Relaxed structures: K0.5Na0.5TaO3/Ba0.5Sr0.5TiO3 on K0.5Na0.5TaO3(001)

Each layer is strained to the substrate's lattice, and an alloy is one ordered cell. In a superlattice, the layers' middles were held while the interfaces relaxed.

A superlattice of the two layers (Ba5K7Na6O72Sr6Ta13Ti11), relaxed in r2SCAN:
120
Lattice="5.567 0 0 0 5.567 0 0 0 47.6203" pbc="T T T"
O 1.37 1.4 0.023
O 4.201 1.403 0.03
O 1.367 4.164 0.03
O 4.198 4.167 0.036
O 0.002 0.003 2
Ba 2.783 0.001 1.999
Sr 0 2.784 2.005
O 2.781 2.782 1.976
Ti 0 0.001 3.933
O 1.373 1.418 3.966
O 4.193 1.418 3.965
Ti 2.784 2.784 3.989
O 4.193 4.149 3.963
O 1.373 4.15 3.964
O -0.001 0 5.947
Ba 2.783 0 5.942
Sr 0 2.784 5.944
O 2.784 2.784 5.938
Ti 0 0 7.917
O 1.371 1.413 7.916
O 4.197 1.413 7.917
Ti 2.784 2.784 7.917
O 1.37 4.154 7.916
O 4.196 4.154 7.917
O 0 0 9.896
Ba 2.784 0 9.896
Sr 0 2.784 9.896
O 2.783 2.784 9.896
Ti 0 0 11.875
O 1.371 1.413 11.875
O 4.197 1.413 11.875
Ti 2.784 2.784 11.875
O 1.37 4.154 11.875
O 4.196 4.154 11.875
O 0 0 13.854
Ba 2.783 0 13.854
Sr 0 2.783 13.854
O 2.784 2.783 13.854
O 1.371 1.413 15.831
O 4.196 1.414 15.832
Ti 2.783 2.783 15.829
O 1.37 4.154 15.832
O 4.196 4.155 15.832
Ti 0 5.566 15.828
O 0.001 0.001 17.812
Ba 2.783 0.001 17.833
Sr 0 2.784 17.805
O 2.782 2.783 17.811
Ti 5.566 0.005 19.771
O 1.362 1.42 19.783
O 4.213 1.427 19.78
Ti 2.783 2.789 19.772
O 1.356 4.137 19.779
O 4.204 4.145 19.777
Sr 0 2.784 21.621
K 2.783 0.001 21.674
O 2.788 2.788 21.79
O 5.563 5.562 21.79
Ta 0.001 0 23.747
O 4.083 1.299 23.745
O 1.253 1.531 23.743
Ta 2.784 2.783 23.748
O 1.484 4.267 23.747
O 4.314 4.037 23.764
O 0.009 0.013 25.749
O 2.773 2.774 25.749
K 2.784 -0.001 25.754
Na 0.003 2.78 25.784
O 4.247 1.462 27.739
Ta 2.785 2.783 27.735
O 1.322 4.104 27.737
O 4.13 4.221 27.716
Ta 0 5.565 27.734
O 1.437 1.346 27.756
K 2.783 0 29.727
O 2.806 2.801 29.726
Na 5.566 2.785 29.727
O 5.552 5.542 29.726
Ta 0 0 31.713
O 1.344 1.44 31.676
O 4.151 1.368 31.711
Ta 2.784 2.784 31.713
O 4.223 4.127 31.75
O 1.416 4.199 31.715
O 0.02 0.033 33.701
Na 0.003 2.78 33.701
O 2.754 2.761 33.701
K 2.786 5.564 33.701
Ta 0 0 35.69
O 1.344 1.44 35.727
O 4.151 1.368 35.692
Ta 2.784 2.784 35.69
O 4.223 4.127 35.652
O 1.416 4.199 35.688
K 2.781 0.003 37.678
O 2.813 2.806 37.678
Na 5.564 2.787 37.678
O 5.547 5.534 37.678
O 1.429 1.356 39.638
Ta 5.566 0 39.675
O 4.236 1.454 39.663
Ta 2.784 2.785 39.651
O 1.331 4.112 39.666
O 4.136 4.212 39.693
O 2.767 2.771 41.648
O 0.012 0.018 41.654
K 2.783 0.001 41.651
Na 0.001 2.782 41.655
O 4.127 1.347 43.641
Ta 2.783 2.785 43.61
O 4.243 4.106 43.623
O 1.438 4.222 43.639
Ta 0 0.003 43.663
O 1.322 1.464 43.656
K 2.782 0.002 45.645
O 2.793 2.791 45.616
O 5.56 5.558 45.637
Na 5.565 2.789 45.66
Ti 5.565 0.001 47.543
Ta 2.783 2.785 47.561
